Relaxed structures: amorphous Ti49Ta25Zr14Nb12 oxide

A learned potential made each cell by melting and quenching, and DFT then relaxed it at 0 K.

A cell of the glass, with its volume free (Nb4O68Ta8Ti15Zr4), relaxed in r2SCAN+rVV10:
99
Lattice="10.5306 0 0 0 10.5306 0 0 0 10.5306" pbc="T T T"
O 7.862 0.917 0.408
O 3.185 8.268 0.408
O 10.351 1.912 0.539
O 2.813 0.62 0.609
Ti 6.762 9.807 0.557
O 5.134 5.515 0.655
O 2.298 6.08 0.928
O 5.293 0.231 1.075
O 9.373 4.357 1.056
O 8.922 6.894 1.136
O 6.829 3.548 1.316
Zr 0.837 0.492 1.411
Ta 8.728 2.42 1.394
Ti 0.725 5.15 1.392
O 0.659 8.918 1.641
Zr 7.435 5.62 1.681
O 4.427 2.427 1.802
Ti 9.339 8.501 1.793
O 7.465 9.219 2.114
O 1.578 3.853 2.165
O 9.546 0.108 2.498
Zr 2.216 7.749 2.486
Ti 3.798 0.574 2.577
O 0.519 6.363 2.783
O 6.551 7.025 2.816
O 3.385 9.442 2.758
O 1.981 1.268 2.97
O 7.556 1.946 2.965
Nb 5.795 2.894 3.006
O 10.02 2.416 3.089
O 5.678 4.708 3.29
O 3.595 6.578 3.332
O 8.524 5.248 3.362
O 9.236 8.04 3.569
Ti 1.341 2.99 3.743
O 5.053 1.059 3.909
Ti 7.175 8.483 3.956
Ti 5.163 6.477 4.067
Nb 9.008 0.933 4.163
Ti 9.644 6.242 4.267
O 1.639 8.396 4.413
O 3.013 3.177 4.573
O 0.306 4.58 4.629
O 5.529 8.296 4.571
O 7.473 10.411 4.673
O 6.236 2.945 5.039
O 7.837 7.204 5.234
O 10.273 10.501 5.197
O 8.89 2.45 5.426
O 2.677 0.445 5.499
O 0.911 2.374 5.647
Ti 5.853 0.739 5.749
Nb 1.378 9.699 5.652
O 5.061 5.829 5.831
O 8.54 4.959 6.016
Ti 10.289 3.716 6.14
O 10.329 6.867 6.134
Ta 2.881 2.313 6.29
Nb 7.393 3.488 6.367
O 2.431 6.747 6.583
O 4.592 1.703 6.65
O 5.559 9.803 6.707
Ti 8.426 7.057 6.937
O 7.139 1.509 7.054
O 3.314 4.071 7.174
Ti 3.909 5.846 7.178
O 9.04 8.698 7.423
O 0.768 4.597 7.471
O 1.468 9.508 7.519
Ti 0.928 6.511 7.56
O 6.75 7.435 7.744
O 9.093 3.277 7.838
O 6.491 4.005 7.909
O 1.999 2.157 8.068
O 9.316 6.081 8.41
Ta 5.708 8.811 8.377
O 9.446 0.577 8.474
O 3.946 7.927 8.51
O 4.963 5.623 8.815
Ta 7.852 1.392 8.869
Ti 2.223 3.777 8.854
O 2.564 5.767 8.939
O 0.737 7.745 9.032
Ta 10.016 9.266 8.957
O 6.893 10.229 9.043
O 4.238 0.079 9.058
Ta 9.354 4.491 9.385
Zr 2.611 9.503 9.399
O 5.909 2.212 9.624
Ta 5.921 4.197 9.794
O 3.709 3.328 9.894
O 0.854 10.273 9.944
O 8.256 2.96 9.968
O 0.671 4.374 9.984
O 7.508 5.277 10.027
Ta 3.789 6.555 10.238
O 5.879 8.326 10.29
Ti 4.335 1.46 10.367
O 8.902 9.103 10.411

A cell of the glass, with its volume free (Nb4O70Ta8Ti16Zr4), relaxed in r2SCAN+rVV10:
102
Lattice="10.9418 0 0 0 10.9418 0 0 0 10.9418" pbc="T T T"
O 9.782 3.906 0.265
O 2.398 0.344 0.463
O 10.666 1.439 0.593
Nb 7.731 6.529 0.561
O 8.951 8.186 0.641
O 3.793 2.901 0.753
O 6.382 9.893 0.764
O 3.307 7.411 1.086
O 0.451 8.107 1.292
Nb 0.524 3.866 1.364
Zr 5.293 8.216 1.385
O 5.709 6.129 1.465
Zr 8.232 3.531 1.621
Ta 4.713 4.52 1.572
O 1.079 5.555 1.647
Ti 6.461 0.614 1.72
O 4.654 0.736 1.761
O 8.277 1.532 1.898
Ta 2.874 1.341 1.974
O 6.196 3.531 2.063
O 9.964 10.294 2.086
O 7.194 7.757 2.237
O 1.907 2.982 2.3
O 8.285 5.528 2.299
Ti 1.608 7.374 2.301
Ti 8.811 8.99 2.319
Ti 10.177 1.106 2.466
O 10.118 3.174 2.631
O 1.131 0.658 2.968
O 3.676 5.135 2.994
O 4.888 9.018 3.116
O 7.535 10.197 3.102
O 2.166 9.068 3.189
O 6.278 1.338 3.573
O 9.349 7.817 3.678
O 3.39 0.858 3.888
Ti 7.906 6.676 3.86
O 0.851 6.887 3.912
O 9.424 0.9 4.266
Nb 1.957 10.369 4.428
Ti 7.536 0.311 4.58
O 4.484 3.301 4.552
Ti 4.914 1.623 4.843
O 6.581 7.585 4.78
Ta 3.829 5.127 4.949
O 3.888 7.045 4.877
Ta 4.981 8.615 4.965
O 7.948 5.337 5.116
Ti 10.898 7.706 5.243
O 0.303 9.514 5.204
O 5.786 10.524 5.404
O 3.332 9.718 5.559
O 2.223 4.849 5.731
O 6.806 1.942 5.866
Ti 10.183 0.571 6.025
O 1.17 0.808 5.978
O 8.47 10.375 5.998
O 9.252 7.724 6.184
O 5.214 5.122 6.267
O 3.976 1.358 6.5
O 9.412 2.037 6.624
O 0.846 6.853 6.645
Ti 6.956 5.29 6.661
O 5.224 8.591 6.975
O 1.292 3.184 7.255
Ti 7.716 2.066 7.385
Ta 1.159 5.143 7.421
Zr 4.879 10.592 7.436
Nb 2.23 1.606 7.518
Ta 9.007 9.069 7.484
O 7.512 3.89 7.822
O 10.064 10.699 7.808
O 7.039 6.601 7.855
O 10.368 4.911 8.081
O 6.56 0.773 8.219
O 2.979 10.751 8.233
O 7.452 9.133 8.457
Ti 5.877 7.899 8.63
O 10.115 8.189 8.699
O 3.459 2.517 8.753
O 2.467 5.213 8.769
O 4.3 7.041 8.913
O 1.025 1.079 8.991
O 9.113 2.234 9.182
O 5.259 9.722 9.296
Zr 8.973 4.355 9.396
Ta 10.174 0.741 9.856
Ti 2.005 10.386 9.867
Ti 6.802 10.739 9.944
O 0.982 6.753 10.033
O 2.704 8.757 9.974
Ti 3.024 3.625 10.071
Ta 2.876 6.86 10.14
O 0.251 9.888 10.212
O 8.64 10.666 10.203
O 9.226 6.291 10.26
Ti 10.528 7.902 10.433
O 6.451 7.524 10.507
O 1.347 3.468 10.581
O 7.41 4.662 10.844
O 3.87 5.187 10.818
O 6.539 1.296 10.912

A cell of the glass, with its volume free (Nb4O70Ta8Ti15Zr5), relaxed in r2SCAN+rVV10:
102
Lattice="10.8503 0 0 0 10.8503 0 0 0 10.8503" pbc="T T T"
Zr 0.921 2.007 0.004
O 0.76 10.738 0.103
Ti 8.487 3.7 0.359
O 7.514 7.924 0.361
O 4.726 1.641 0.548
O 7.398 2.036 0.506
O 10.015 2.77 0.504
Nb 3.766 4.645 0.486
O 5.708 4.135 0.745
Ta 6.294 9.195 0.773
O 1.826 8.633 0.94
O 8.465 5.431 1.206
Ti 0.995 6.786 1.573
O 2.004 1.486 1.696
O 2.583 5.791 1.719
O 10.013 7.602 1.741
Ti 1.71 10.312 1.77
O 7.039 10.579 1.773
O 5.282 8.225 1.972
O 0.09 5.211 2.107
Nb 3.922 1.488 2.296
O 3.703 3.599 2.254
O 3.539 10.494 2.268
Ti 7.555 1.462 2.373
O 7.883 3.481 2.428
O 5.008 5.782 2.422
O 9.357 1.272 2.607
Ti 5.961 4.077 2.665
O 5.795 2.186 2.828
O 0.348 9.96 2.908
Ti 9.347 4.956 2.956
O 1.258 7.532 3.31
Ta 5.895 7.223 3.521
Zr 3.153 5.223 3.649
O 7.669 7.989 3.629
Zr 9.925 8.139 3.688
O 6.944 5.41 3.848
Ti 10.258 0.51 3.938
O 9.99 3.682 4.166
O 1.08 1.111 4.283
O 3.702 1.557 4.278
O 9.773 6.141 4.319
O 9.157 9.891 4.323
O 7.371 0.846 4.408
O 1.998 3.699 4.433
O 4.797 4.238 4.434
O 4.021 7.03 4.43
O 5.519 9.078 4.395
Ti 1.72 7.824 5.086
Zr 7.314 9.695 5.149
O 1.704 5.921 5.261
Ta 2.268 2.026 5.393
Nb 0.223 4.632 5.398
O 2.882 9.282 5.375
O 0.163 8.392 5.466
O 9.706 1.235 5.663
O 7.057 3.252 5.692
Ta 6.119 4.854 5.693
O 6.168 6.889 5.725
Ti 4.376 8.452 5.81
Ti 7.952 1.695 5.97
O 0.667 3.019 6.327
O 8.469 8.5 6.51
O 7.276 0.239 6.849
O 1.418 0.654 6.849
O 5.926 8.965 6.884
O 4.797 4.875 7.034
O 10.172 5.124 6.965
O 3.235 2.359 7.13
O 7.457 5.399 7.143
O 3.401 7.39 7.118
Ti 10.617 1.618 7.457
O 4.343 10.629 7.5
O 8.98 2.756 7.564
Ta 7.116 7.385 7.564
O 9.905 0.067 8.147
Ti 2.701 0.204 8.134
O 2.35 4.887 8.191
O 0.235 8.401 8.196
Ti 9.471 9.151 8.154
Ta 8.829 4.568 8.268
Nb 3.882 6.018 8.282
Ta 6.041 10.428 8.362
O 5.659 6.894 8.621
Ti 2.756 3.156 8.697
O 8.615 6.813 8.72
O 7.486 9.132 8.728
O 0.618 2.493 8.849
O 6.163 1.378 8.908
O 2.305 9.555 9.048
O 2.696 1.365 9.532
O 4.407 3.718 9.509
O 7.448 3.817 9.561
O 9.677 4.879 9.919
Ta 0.821 8.886 10.052
O 9.735 8.987 10.121
O 5.375 9.835 10.098
O 3.684 6.187 10.228
Ti 5.916 2.554 10.278
O 0.538 6.958 10.538
O 2.229 3.667 10.746
Zr 9.233 6.879 10.751

A cell of the glass, with its volume free (Nb3O67Ta7Ti16Zr5), relaxed in r2SCAN+rVV10:
98
Lattice="10.5991 0 0 0 10.5991 0 0 0 10.5991" pbc="T T T"
O 9.244 1.485 0.009
Ta 6.121 3.542 0.29
O 1.068 6.347 0.313
Zr 2.77 7.596 0.403
Zr 8.839 10.117 0.378
Ta 9.381 3.27 0.544
O 7.642 7.832 0.604
O 6.441 5.48 1.226
Ta 1.812 0.171 1.296
O 4.796 7.545 1.271
O 4.665 3.648 1.47
O 9.416 5.197 1.495
O 7.57 3.104 1.551
O 1.462 4.244 1.632
O 1.712 8.816 1.586
O 10.544 10.438 1.773
Nb 7.963 6.466 1.855
Zr 4.445 5.571 2.013
O 9.828 7.539 2.012
O 3.531 0.014 2.169
O 1.686 1.777 2.208
Nb 0.659 6.144 2.235
O 9.864 2.788 2.426
O 2.607 6.463 2.35
O 8.455 9.739 2.49
Ti 1.228 3.12 3.35
O 7.426 7.436 3.324
Ta 10.333 9.054 3.269
Ti 8.26 3.002 3.375
O 5.699 9.674 3.513
O 7.405 1.52 3.708
O 7.534 4.829 3.7
O 0.38 4.906 3.732
Ti 4.09 10.497 3.847
O 0.664 7.373 3.914
Ti 7.376 9.268 3.873
O 4.828 5.724 4.001
O 2.887 3.49 4.147
O 5.004 1.523 4.199
O 3.479 8.699 4.403
O 0.912 10.056 4.38
O 0.595 2.236 4.806
O 9.171 8.879 4.762
Ti 6.377 5.159 5.051
O 2.873 0.898 5.191
Ti 3.836 2.503 5.297
O 8.504 3.029 5.317
Ti 0.8 6.028 5.332
Nb 4.021 7.207 5.26
O 5.676 3.509 5.411
O 2.567 6.056 5.402
O 6.007 7.192 5.442
Ti 6.603 1.67 5.501
O 7.369 10.355 5.548
Ti 1.092 0.337 6.002
O 9.796 0.822 6.172
Ti 10.03 2.732 6.244
O 0.441 4.413 6.239
O 5.4 0.866 6.574
Ta 8.796 9.747 6.744
O 7.171 5.364 6.879
O 0.365 6.8 6.891
O 4.099 8.136 6.981
O 4.551 5.678 7.081
O 0.07 9.337 7.097
O 3.553 2.971 7.246
O 8.091 8.066 7.29
O 1.046 1.923 7.411
O 2.333 10.388 7.408
O 7.083 2.352 7.466
Zr 6.245 7.325 7.475
O 9.328 3.757 7.777
Ti 7.49 3.979 8.074
Ti 0.143 5.093 8.071
Ti 3.875 4.567 8.25
O 8.159 0.01 8.28
Ti 3.533 9.311 8.305
O 1.979 5.11 8.486
Ti 0.213 8.018 8.531
O 5.726 9.178 8.471
Zr 6.23 0.676 8.559
Ta 2.538 1.639 8.558
O 4.125 0.58 8.792
O 9.945 6.425 8.993
O 2.035 8.155 8.991
O 5.582 4.205 9.075
O 6.012 6.852 9.408
O 2.891 3.092 9.745
O 9.996 9.054 9.798
O 0.141 3.907 9.915
O 7.959 4.03 9.94
O 1.761 0.659 10.087
O 6.052 1.862 10.171
O 3.965 9.078 10.182
Ta 5.864 8.408 10.443
Ti 1.892 4.567 10.487
O 3.514 5.603 10.543
O 6.817 10.097 10.57

A cell of the glass, with its volume free (Nb4O68Ta8Ti15Zr4), relaxed in r2SCAN+rVV10:
99
Lattice="10.8545 0 0 0 10.8545 0 0 0 10.8545" pbc="T T T"
Ti 6.122 1.485 0.018
O 4.323 1.699 0.144
Nb 6.218 9.223 0.303
O 8.93 3.946 0.597
O 7.439 6.061 0.646
O 0.559 8.305 0.62
O 3.338 6.573 0.703
O 6.641 0.108 1.014
O 6.281 3.287 1.206
O 0.458 5.709 1.212
O 0.718 0.328 1.331
Ti 2.33 5.448 1.689
O 6.377 8.201 1.792
O 3.677 4.14 1.938
O 0.225 2.86 2.188
O 9.214 7.526 2.191
Ti 0.238 7.602 2.194
Ta 9.342 3.464 2.403
Ti 5.242 3.942 2.628
Ta 7.592 6.763 2.56
O 8.185 2.062 2.727
O 3.079 10.159 2.799
O 1.934 6.908 2.929
O 5.809 5.687 3.038
Ta 1.287 10.709 3.042
O 8.508 5.099 3.106
O 0.205 9.206 3.106
O 2.495 1.729 3.207
O 5.934 0.1 3.535
Ti 4.125 0.643 3.587
O 5.122 2.407 3.596
O 1.708 4.565 3.644
Ti 1.187 2.828 3.846
Ta 6.946 1.5 4.24
O 7.114 7.531 4.244
O 0.361 1.016 4.321
O 10.065 3.531 4.419
Ti 5.156 6.792 4.564
O 7.125 3.504 4.731
O 0.111 7.154 4.672
O 4.523 8.422 4.695
O 8.486 0.546 4.873
O 3.702 5.786 4.859
Ta 1.777 6.171 4.875
O 1.546 9.892 5.204
O 3.79 0.345 5.263
Ta 8.652 4.272 5.46
O 9.177 8.719 5.705
O 1.607 2.604 5.811
O 8.613 6.043 5.87
Ti 0.233 8.569 5.889
O 6.304 1.332 6.043
O 2.172 7.684 6.074
Ti 7.662 7.751 6.084
Zr 3.459 9.345 6.129
O 0.944 5.121 6.244
O 5.931 6.555 6.247
Nb 1.055 0.752 6.262
Ti 8.489 10.493 6.404
O 7.017 9.429 6.548
O 10.433 10.492 6.664
O 8.65 3.469 7.15
O 5.808 4.006 7.343
O 2.343 0.074 7.427
Ti 1.066 3.722 7.376
O 0.096 1.947 7.621
O 0.102 8.09 7.652
Zr 6.206 2.019 7.847
O 8.336 0.953 7.854
O 4.317 9.317 7.926
Nb 5.806 5.711 7.975
O 7.572 7.256 7.975
O 2.568 3.824 8.254
O 4.106 6.299 8.307
O 4.239 1.918 8.382
Ti 9.371 2.32 8.518
O 10.718 4.181 8.84
Zr 3.716 10.835 9.144
O 7.321 5.219 9.207
O 5.925 0.406 9.353
O 1.591 6.576 9.522
Nb 0.48 8.385 9.492
O 2.258 9.05 9.453
O 10.689 10.148 9.554
O 7.282 2.622 9.681
O 2.102 1.323 9.85
Ta 7.976 7.082 9.808
Ta 3.422 3.144 9.87
O 4.906 4.217 9.933
O 9.857 6.8 9.862
Zr 3.686 7.553 9.861
O 5.83 7.509 9.968
O 9.962 1.878 10.198
Ti 0.527 5.295 10.179
Ti 0.475 0.759 10.449
O 7.96 8.896 10.357
O 4.369 9.491 10.722
O 2.017 4.196 10.802
Ti 7.256 4.22 10.782

A cell of the glass, with its volume free (Nb4O68Ta8Ti15Zr4), relaxed in r2SCAN+rVV10:
99
Lattice="10.7231 0 0 0 10.7231 0 0 0 10.7231" pbc="T T T"
O 4.665 1.617 0.012
O 5.809 4.226 0.086
O 7.86 6.165 0.108
O 10.26 10.636 0.243
Zr 0.089 4.275 0.452
O 3.558 8.729 0.485
O 5.618 7.324 0.643
Ti 7.569 4.45 0.907
Ta 6.026 0.38 0.991
O 7.741 1.017 1.084
Nb 7.534 7.936 1.081
O 10.656 2.381 1.349
O 0.721 7.976 1.42
O 2.91 6.514 1.536
Nb 9.678 0.929 1.719
O 9.389 4.963 1.839
O 6.271 9.426 1.75
O 3.711 3.641 1.895
Ti 4.276 7.711 1.924
O 8.877 8.982 1.911
O 1.136 4.735 2.141
O 5.314 1.481 2.447
O 7.04 3.602 2.45
O 7.343 6.866 2.811
Nb 10.62 8.736 2.819
Ti 2.741 5.171 2.897
O 10.692 10.66 2.978
O 4.043 9.004 3.146
O 8.828 1.74 3.427
Ti 3.873 2.29 3.424
O 4.393 6.108 3.451
Zr 10.366 5.303 3.608
O 2.84 0.837 3.724
Ti 6.875 2.216 3.669
O 9.791 7.293 3.788
O 1.496 8.671 3.948
O 6.739 0.407 4.19
O 2.693 3.597 4.163
O 1.577 6.058 4.231
Ti 3.037 9.845 4.392
O 10.715 3.528 4.528
Ta 7.74 7.076 4.647
O 5.067 2.606 4.808
O 8.135 8.969 4.831
O 8.709 5.343 4.909
O 5.926 7.938 4.901
O 7.646 2.94 5.172
Ti 4.705 6.434 5.217
Ti 6.331 9.796 5.243
Nb 9.485 2.004 5.296
O 3.364 7.559 5.546
O 4.5 10.259 5.532
Ti 1.521 3.164 5.58
O 6.519 5.762 5.667
Ta 1.396 7.541 5.711
O 9.042 0.395 5.937
O 0.555 1.694 6.034
O 10.575 8.684 5.983
O 2.113 9.658 6.109
O 4.116 4.897 6.194
O 0.041 6.132 6.236
Ti 7.712 4.464 6.394
O 2.905 2.096 6.624
Ti 9.066 9.315 6.616
Ta 4.581 3.217 6.854
O 9.221 3.187 6.913
O 8.165 7.56 6.929
O 6.968 9.981 7.011
O 1.481 4.173 7.122
O 6.344 3.543 7.239
Zr 3.295 10.706 7.291
O 5.071 1.226 7.625
O 1.829 7.127 7.586
Ta 0.513 5.855 8.051
O 8.13 5.054 8.169
O 4.17 9.279 8.319
O 9.667 9.837 8.27
Ti 6.459 0.367 8.377
Zr 1.61 2.665 8.612
O 6.051 7.122 8.637
O 1.945 0.618 8.726
O 3.832 3.433 8.693
Ta 7.973 6.895 8.739
O 7.692 1.597 8.773
Ti 9.055 2.832 8.763
O 9.912 6.947 8.772
O 10.45 1.691 8.977
O 10.697 4.115 9.036
Ti 0.278 10.393 9.32
O 3.414 6.771 9.573
Ta 4.705 8.035 9.625
O 1.233 8.866 9.679
O 7.951 8.443 10.046
O 5.96 10.234 9.96
O 1.034 5.973 10.222
O 2.069 3.3 10.476
O 8.708 3.516 10.546
Ta 4.146 3.361 10.692
Ti 1.92 7.522 10.683
